Relaxed structures: amorphous Si95B5 oxynitride with 95% N

A learned potential made each cell by melting and quenching, and DFT then relaxed it at 0 K.

A cell of the glass, with its volume free (B2N56O3Si42), relaxed in r2SCAN+rVV10:
103
Lattice="10.3294 0 0 0 10.3294 0 0 0 10.3294" pbc="T T T"
Si 3.261 2.229 0.171
Si 2.978 7.044 0.354
N 10.23 7.88 0.411
N 4.598 3.337 0.548
Si 8.467 7.756 0.541
N 2.586 8.688 0.614
N 0.388 0.253 0.676
N 5.699 9.279 0.676
Si 3.967 9.757 0.904
Si 7.196 10.265 0.858
N 7.314 6.528 0.962
Si 5.782 7.545 1.057
N 1.138 4.021 1.161
Si 0.962 9.042 1.195
Si 7.382 4.812 1.376
N 2.498 1.709 1.642
O 2.707 6.23 1.721
N 8.01 8.929 1.703
N 7.241 1.291 1.899
Si 0.95 1.011 2.173
N 8.593 3.927 2.24
Si 4.885 3.534 2.322
Si 2.189 4.815 2.28
Si 10.28 3.778 2.42
N 6.078 4.751 2.546
N 3.887 9.964 2.624
N 5.137 7.406 2.731
N 10.138 2.094 2.784
Si 8.436 2.166 2.833
N 0.998 9.721 2.816
Si 3.427 1.251 3.066
N 4.998 2.014 3.154
N 3.539 4.212 3.191
Si 6.371 0.992 3.401
N 0.901 4.751 3.426
Si 7.661 8.632 3.408
O 0.517 7.4 3.468
Si 5.934 6.144 3.631
Si 4.75 8.901 3.626
N 6.28 9.64 3.802
N 7.432 6.929 4.028
Si 0.265 8.911 4.096
N 2.277 1.473 4.213
N 7.747 1.462 4.311
N 8.918 9.32 4.294
Si 0.874 6.09 4.394
Si 3.575 4.705 4.861
N 2.523 6.111 4.959
N 9.189 3.504 5.331
N 5.002 5.827 5.258
N 4.121 8.677 5.277
Si 8.401 0.239 5.404
N 9.982 6.128 5.529
Si 8.282 6.412 5.473
Si 3.689 7.093 5.733
Si 2.702 1.623 5.795
O 6.363 2.994 5.83
N 0.747 8.73 5.774
Si 10.254 2.43 5.853
N 9.936 0.8 5.971
N 4.443 1.197 6.089
N 3.601 3.528 6.189
Si 7.841 3.562 6.276
N 7.479 5.237 6.407
Si 10.128 7.523 6.472
N 8.457 7.778 6.481
N 1.372 2.598 6.583
Si 3.968 9.957 6.568
N 2.366 0.193 6.819
Si 5.093 2.67 6.776
Si 0.741 10.115 6.841
N 7.481 10.192 6.988
Si 5.974 5.649 7.052
N 1.804 5.217 7.433
Si 2.315 3.639 7.469
N 3.591 7.05 7.473
Si 7.483 8.441 7.642
N 6.139 7.29 7.684
N 8.068 2.699 7.815
N 5.359 4.29 7.978
N 0.283 7.303 8.047
B 2.704 6.148 8.117
N 4.711 9.576 8.141
Si 7.323 1.137 8.193
N 0.026 9.969 8.444
N 5.605 1.764 8.476
Si 4.757 7.851 8.514
Si 0.718 5.815 8.646
B 4.746 0.529 8.9
Si 9.97 8.425 9.084
N 2.325 3.008 9.182
Si 8.68 3.496 9.228
N 9.986 4.674 9.211
N 8.254 8.237 9.206
Si 5.706 3.486 9.475
N 2.201 6.197 9.47
N 7.949 0.553 9.715
Si 9.751 0.716 9.725
N 9.852 2.382 9.827
Si 0.81 3.484 9.93
N 3.981 0.724 10.078
N 4.628 7.111 10.127
N 7.248 3.926 10.161

A cell of the glass, with its volume free (B2N56O3Si42), relaxed in r2SCAN+rVV10:
103
Lattice="10.4617 0 0 0 10.4617 0 0 0 10.4617" pbc="T T T"
Si 1.191 2.719 0.075
N 10.381 9.264 0.098
N 0.404 6.903 0.249
N 4.076 3.91 0.256
N 0.667 4.296 0.388
Si 4.47 5.652 0.476
N 8.211 7.525 0.496
Si 1.309 8.353 0.518
N 4.157 9.757 0.524
Si 7.525 5.812 0.594
Si 10.01 0.266 0.839
N 2.851 6.113 1.006
Si 6.947 0.188 1.207
N 8.505 4.779 1.401
N 5.941 5.493 1.404
N 8.473 10.178 1.423
N 2.115 2.289 1.511
Si 10.12 4.632 1.706
Si 3.54 3.276 1.823
Si 8.581 8.47 1.949
N 2.069 8.873 1.959
Si 3.658 9.516 2.218
N 0.322 0.514 2.375
N 6.126 0.253 2.638
N 5.143 2.972 2.563
Si 2.294 5.782 2.611
N 0.615 5.779 2.725
N 10.144 3.268 2.842
Si 0.947 2.059 2.874
Si 6.023 4.54 2.902
N 10 8.285 2.937
N 2.937 4.253 3.049
Si 0.806 9.447 2.992
N 7.375 8.092 3.079
N 4.659 8.429 3.131
N 3.639 0.516 3.339
Si 5.116 1.487 3.426
Si 6.16 9.186 3.534
Si 10.195 6.746 3.787
O 7.386 3.592 3.926
N 8.813 5.729 3.949
Si 9.065 4.011 3.972
N 5.925 5.952 4.04
N 3.004 6.358 4.05
Si 7.462 6.729 4.216
B 3.382 4.873 4.323
Si 4.478 7.103 4.266
N 1.551 9.546 4.532
N 1.521 1.848 4.551
Si 2.606 0.464 4.761
N 5.714 1.786 4.972
N 6.311 9.439 5.211
N 4.118 4.403 5.348
N 0.034 7.143 5.432
Si 7.137 2.725 5.454
N 9.515 3.346 5.478
N 8.007 1.207 5.711
Si 0.738 8.671 5.745
Si 6.434 0.496 5.816
Si 0.617 2.496 5.848
N 7.744 7.386 5.788
N 4.575 7.764 5.89
O 9.779 9.487 6.045
N 3.392 0.138 6.277
Si 6.286 8.05 6.409
Si 9.215 0.416 6.629
N 6.638 3.76 6.745
N 1.066 3.94 6.723
Si 5.011 4.568 6.7
Si 9.229 7.038 6.652
Si 3.488 8.817 6.7
N 1.9 8.259 6.911
Si 9.82 4.116 7.027
N 0.126 1.351 7.073
N 8.877 5.455 7.167
N 5.901 6.066 7.295
N 5.99 0.583 7.445
Si 7.305 5.057 7.714
Si 4.313 0.43 7.753
N 3.944 3.94 7.912
Si 2.205 4.231 7.952
N 6.748 8.469 8.119
N 10.007 7.628 8.209
N 4.171 9.248 8.222
N 8.61 0.338 8.301
O 9.279 3.215 8.327
Si 1.35 7.432 8.305
Si 9.743 1.654 8.619
Si 7 10.211 8.552
N 1.815 5.764 8.653
Si 6.121 6.935 8.79
N 2.058 2.933 9.111
N 4.183 1.291 9.277
Si 3.776 2.962 9.317
N 7.176 5.658 9.359
N 2.217 8.267 9.579
Si 3.855 8.52 9.722
N 4.792 7.037 9.861
Si 9.609 7.786 9.928
N 6.318 0.249 10.142
B 4.816 0.349 10.203
N 10.322 1.599 10.249
Si 1.511 5.682 10.364

A cell of the glass, with its volume free (B2N56O3Si42), relaxed in r2SCAN+rVV10:
103
Lattice="10.4494 0 0 0 10.4494 0 0 0 10.4494" pbc="T T T"
Si 8.761 8.429 0.064
N 5.34 0.771 0.189
N 7.828 1.97 0.182
Si 8.256 3.676 0.201
N 9.961 3.624 0.324
N 3.118 2.159 0.391
Si 2.143 0.7 0.503
N 1.331 5.582 0.616
Si 2.968 5.962 0.692
N 5.932 6.504 0.68
N 9.923 7.37 0.693
N 5.38 3.142 0.787
N 0.624 1.365 0.902
N 7.317 8.951 0.899
Si 6.386 1.771 1.013
Si 5.705 4.833 1.122
Si 3.93 8.76 1.404
Si 0.408 4.462 1.528
N 3.954 4.867 1.52
Si 3.77 3.168 1.64
N 7.374 4.407 1.614
N 3.047 7.34 1.729
N 2.87 10.099 1.698
Si 6.642 7.706 1.827
Si 9.65 6.915 2.249
N 6.445 0.992 2.448
N 5.282 8.676 2.547
Si 0.275 1.82 2.593
N 1.238 3.402 2.629
N 9.78 5.265 2.571
N 7.946 6.985 2.71
Si 8.118 5.212 2.939
O 0.564 7.489 3.11
N 9.164 1.797 3.196
Si 2.373 7.117 3.236
Si 5.707 10.157 3.266
N 3.739 3.037 3.428
Si 2.634 10.279 3.388
Si 7.643 1.334 3.638
N 1.314 0.864 3.752
Si 2.249 3.838 4.001
N 4.217 0.411 4.101
N 2.37 8.684 4.106
N 6.533 2.552 4.347
N 2.537 5.659 4.267
N 7.028 10.179 4.345
Si 4.851 2.186 4.416
N 7.718 4.999 4.572
Si 0.736 8.313 4.589
N 9.713 8.883 5.094
Si 1.151 1.397 5.41
N 1.664 3.101 5.513
Si 7.115 3.661 5.494
N 6.227 7.47 5.574
Si 6.641 9.194 5.627
N 0.82 7.038 5.727
Si 7.246 6.099 5.876
Si 2.264 6.202 5.948
Si 3.978 0.322 5.97
N 10.003 1.148 6.122
N 4.583 1.954 6.089
N 5.022 9.494 6.311
N 2.267 0.46 6.405
Si 9.463 9.974 6.391
Si 9.907 7.622 6.533
N 6.335 4.815 6.61
Si 4.917 7.826 6.754
N 7.861 9.379 6.775
N 7.695 2.748 6.863
N 8.658 6.456 6.879
N 3.347 7.21 6.889
O 10.088 3.764 7.068
Si 9.292 2.342 7.191
Si 1.271 3.723 7.174
N 2.012 5.227 7.353
B 4.682 2.16 7.511
N 10.367 9.018 7.518
Si 6.762 3.812 7.956
Si 2.287 1.022 8.101
N 5.819 7.659 8.225
Si 7.3 8.654 8.232
N 3.933 1.223 8.318
Si 2.512 6.63 8.376
N 1.472 2.543 8.459
N 5.374 2.984 8.489
Si 8.671 6.017 8.617
N 9.491 1.686 8.758
Si 0.592 9.178 9.091
N 7.131 10.148 9.07
N 7.738 4.582 9.166
O 10.149 5.784 9.189
N 8.217 7.571 9.156
N 1.327 7.574 9.309
N 1.804 10.416 9.367
Si 8.499 0.637 9.649
N 3.68 6.241 9.575
Si 5.098 7.191 9.732
Si 4.551 2.02 9.768
Si 0.249 2.337 9.845
N 9.635 9.787 10.032
B 0.449 6.583 10.164
N 4.673 8.743 10.321
Si 6.067 9.77 10.342

A cell of the glass, with its volume free (B3N53O3Si39), relaxed in r2SCAN+rVV10:
98
Lattice="10.2872 0 0 0 10.2872 0 0 0 10.2872" pbc="T T T"
N 6.689 1.239 0.007
B 7.804 0.347 0.063
N 5.56 7.886 0.207
N 0.119 2.756 0.253
N 1.565 5.463 0.333
N 2.984 8.259 0.33
N 9.132 0.743 0.535
Si 3.172 4.85 0.518
Si 2.882 10.041 0.492
Si 9.382 9.32 0.64
N 4.107 0.908 0.996
N 9.029 6.034 1.267
Si 5.724 0.962 1.48
Si 7.003 3.477 1.537
Si 0.511 5.815 1.613
Si 10.075 2.836 1.932
Si 5.615 8.318 1.935
N 1.779 9.701 1.884
O 3.859 5.015 2.032
Si 2.515 8.112 1.978
N 8.491 3.244 2.334
N 6.343 9.872 2.283
N 5.932 2.408 2.356
O 1.367 6.998 2.422
N 9.366 9.171 2.376
N 0.645 4.292 2.512
N 6.605 4.894 2.583
Si 7.865 6.186 2.561
N 7.016 7.608 2.733
N 4.061 8.05 2.836
Si 0.457 10.163 2.873
N 0.234 1.581 2.977
Si 7.732 9.161 3.144
Si 4.943 5.049 3.277
Si 7.916 3.982 3.74
Si 1.485 4.113 3.907
N 8.609 5.498 3.977
Si 5.657 2.347 4.122
N 4.809 3.79 4.414
N 4.778 6.159 4.602
Si 4.174 7.761 4.613
N 0.638 10.11 4.627
N 5.061 0.981 4.671
Si 0.578 1.562 4.691
N 1.86 2.719 4.738
N 8.095 9.411 4.824
N 7.274 2.906 4.862
N 10.132 7.445 5.021
N 1.652 5.147 5.123
Si 8.842 6.372 5.388
Si 9.762 9.115 5.371
Si 1.329 6.722 5.496
N 2.678 7.757 5.52
N 5.178 8.838 5.495
B 4.751 0.046 5.578
Si 4.817 4.864 5.792
N 9.726 2.077 5.966
N 7.474 7.112 6.095
Si 8.1 2.496 6.284
Si 2.246 3.437 6.377
Si 7.559 8.775 6.439
N 8.923 5.235 6.707
N 2 1.767 6.946
N 3.633 4.269 6.897
N 4.205 0.118 6.98
N 9.199 9.21 7.025
N 5.889 5.076 7.205
Si 4.933 8.883 7.226
N 1.158 6.607 7.281
Si 2.337 7.868 7.281
Si 0.409 2.133 7.425
Si 7.371 5.945 7.355
N 1.588 9.369 7.566
Si 2.692 0.42 7.65
N 0.966 3.813 7.687
Si 0.051 5.33 7.686
N 7.563 2.402 7.784
N 6.501 8.84 7.864
N 3.893 7.803 8.049
Si 4.626 4.463 8.326
Si 0.037 9.616 8.255
N 10.196 1.058 8.625
N 7.589 6.532 8.989
N 4.982 2.903 9.073
Si 6.693 2.595 9.185
N 9.828 4.97 9.234
N 2.77 0.676 9.332
Si 6.9 8.087 9.393
N 4.16 5.598 9.609
Si 1.015 4.014 9.734
Si 4.12 7.341 9.693
O 0.104 8.83 9.736
Si 3.707 2.022 9.923
B 9.927 1.556 9.955
Si 8.409 5.359 10.008
N 2.677 3.35 10.175
N 7.292 3.966 10.216
N 7.854 9.181 10.222

A cell of the glass, with its volume free (B2N56O3Si42), relaxed in r2SCAN+rVV10:
103
Lattice="10.3574 0 0 0 10.3574 0 0 0 10.3574" pbc="T T T"
N 9.787 3.968 0.26
N 5.797 2.642 0.399
Si 9.63 8.182 0.354
Si 9.699 2.287 0.495
Si 2.346 8.17 0.498
Si 8.621 5.222 0.625
N 4.772 5.125 0.911
N 3.959 8.918 0.865
N 9.721 6.587 0.986
N 1.7 5.2 1.065
N 9.167 9.624 1.204
Si 3.085 4.427 1.678
N 2.859 2.851 1.884
Si 0.692 6.197 2.026
N 9.7 1.88 2.148
Si 5.697 2.114 2.101
N 7.675 5.226 2.07
N 1.678 7.663 2.08
N 7.237 1.33 2.321
Si 5.948 5.163 2.285
Si 4.684 9.533 2.331
Si 7.79 10.037 2.28
Si 10.253 0.29 2.408
N 4.53 0.856 2.466
N 6.359 9.097 2.575
N 1.643 0.165 2.772
B 8.409 2.053 2.822
Si 2.97 1.562 2.881
O 3.258 5.453 2.947
N 5.748 3.597 3.051
N 5.575 6.569 3.177
Si 1.863 8.861 3.304
N 10.207 5.477 3.398
Si 8.495 5.794 3.489
Si 3.94 6.715 3.589
N 3.701 8.618 3.569
N 9.064 10.092 3.567
Si 6.574 7.856 3.734
N 8.256 7.471 3.771
O 8.271 2.887 3.872
Si 6.856 3.565 4.386
Si 9.373 8.665 4.432
N 3.327 2.116 4.513
N 0.766 8.411 4.558
N 7.51 5.11 4.778
N 0.612 2.908 4.934
Si 0.397 4.703 4.853
N 2.062 4.887 5.109
N 3.621 6.795 5.243
Si 2.302 3.219 5.325
N 5.907 8.373 5.299
Si 4.143 8.434 5.365
N 6.167 2.828 5.748
Si 4.524 2.214 5.803
B 2.793 5.846 5.905
N 8.687 8.819 5.973
Si 10.29 1.877 6.126
N 0.369 0.2 6.178
N 9.838 5.346 6.15
Si 1.214 9.003 6.178
N 2.94 9.275 6.19
N 8.599 1.478 6.381
Si 8.085 5.38 6.377
N 4.652 0.714 6.527
Si 7.169 8.246 6.5
N 3.388 3.154 6.735
Si 9.135 10.246 6.831
Si 7.414 2.539 7.016
N 2.71 5.752 7.339
N 7.315 6.677 7.256
N 8.194 4.013 7.431
N 0.933 8.053 7.487
Si 3.333 10.341 7.462
N 0.378 2.838 7.556
Si 9.969 4.389 7.614
Si 5.738 0.309 7.741
N 6.96 9.471 7.664
Si 3.279 4.274 8.017
Si 1.585 6.734 8.204
N 1.989 0.612 8.304
N 6.497 1.757 8.257
N 9.369 10.134 8.546
N 4.477 9.909 8.643
N 0.372 5.525 8.737
Si 1.438 2.184 8.768
N 4.729 4.814 8.791
Si 7.145 6.741 9.018
Si 7.912 9.476 9.143
Si 0.619 10.263 9.245
N 2.247 3.603 9.281
N 5.595 7.431 9.52
N 2.771 7.007 9.641
N 8.286 7.892 9.631
Si 4.336 6.278 9.712
Si 6.786 1.518 9.923
N 7.255 5.214 9.854
Si 5.139 9.072 9.927
Si 5.754 4.221 10.048
Si 0.965 4.58 10.044
N 0.586 1.455 10.083
O 8.307 1.895 10.148
N 0.883 8.867 10.22
N 6.605 10.135 10.194

A cell of the glass, with its volume free (B2N56O3Si42), relaxed in r2SCAN+rVV10:
103
Lattice="10.4332 0 0 0 10.4332 0 0 0 10.4332" pbc="T T T"
Si 9.312 1.265 0.11
Si 0.987 9.601 0.134
Si 6.38 1.295 0.212
Si 8.917 6.905 0.192
Si 3.764 5.282 0.276
N 6.786 8.68 0.365
Si 3.908 10.133 0.411
N 5.002 6.433 0.726
N 0.099 6.569 0.681
N 6.468 2.922 0.869
N 2.348 10.31 0.936
N 5.198 0.423 1.195
Si 10.029 3.209 1.538
N 1.156 3.522 1.515
N 0.067 9.121 1.501
N 8.142 7.035 1.715
N 9.507 1.429 1.804
N 3.774 4.566 1.834
Si 0.489 7.514 2.13
Si 7.397 8.562 2.076
B 6.744 3.358 2.265
Si 5.071 5.602 2.281
N 2.139 7.937 2.536
Si 2.303 3.955 2.573
N 6.53 4.791 2.576
Si 2.048 9.698 2.614
Si 9.82 10.36 2.586
N 9.133 4.356 2.808
Si 7.962 5.727 2.851
Si 5.089 10.314 2.887
N 5.991 8.88 3.045
N 8.582 9.34 3.232
N 3.47 10.158 3.342
N 1.926 5.398 3.445
N 0.805 0.175 3.495
N 7.327 2.507 3.5
N 2.497 2.561 3.594
N 4.669 6.628 3.609
Si 2.955 6.826 3.627
N 10.251 7.151 3.718
N 5.159 1.214 3.984
Si 3.48 1.279 4.162
Si 8.659 3.378 4.17
N 7.539 6.914 4.162
Si 1.144 1.673 4.333
Si 5.938 7.631 4.293
Si 8.913 8.014 4.415
Si 0.904 6.125 4.616
Si 6.51 1.711 4.814
N 10.084 2.474 4.913
N 2.356 6.98 5.251
N 2.343 1.054 5.461
N 7.882 4.284 5.493
N 7.194 0.271 5.555
N 5.731 8.244 5.908
N 0.11 5.508 5.963
N 9.16 8.455 6.144
N 5.906 2.645 6.206
N 5.04 5.609 6.417
Si 6.287 4.279 6.499
Si 3.273 6.159 6.462
Si 6.019 9.821 6.545
Si 9.042 4.905 6.559
Si 8.417 9.996 6.57
Si 10.045 2.223 6.651
N 4.661 0.288 6.954
N 9.686 0.555 6.993
Si 2.988 0.88 6.979
N 2.313 4.974 7.192
B 0.967 5.594 7.181
Si 5.293 7.159 7.205
N 8.259 6.186 7.351
Si 5.138 1.831 7.55
N 9.498 3.604 7.546
N 3.631 7.475 7.574
N 3.514 2.371 7.701
Si 9.375 7.436 7.661
N 0.906 2.073 7.799
N 7.208 9.674 7.827
N 2.153 10.128 7.901
Si 0.594 0.44 8.126
N 0.4 6.454 8.188
N 6.614 4.29 8.278
Si 2.878 3.802 8.381
Si 2.907 8.681 8.544
Si 7.269 5.794 8.658
N 6.105 7.069 8.702
Si 0.129 3.23 8.888
N 5.758 1.845 9.138
O 1.516 3.937 9.321
N 8.925 8.119 9.257
N 4.188 4.186 9.501
Si 7.688 9.349 9.454
Si 5.779 3.497 9.612
N 1.56 8.363 9.575
N 0.052 0.283 9.719
N 4.253 8.965 9.694
Si 1.134 6.747 9.763
O 8.153 5.608 10
O 2.538 6.091 10.112
N 9.565 2.93 10.241
Si 5.49 7.735 10.173
N 7.845 0.468 10.26
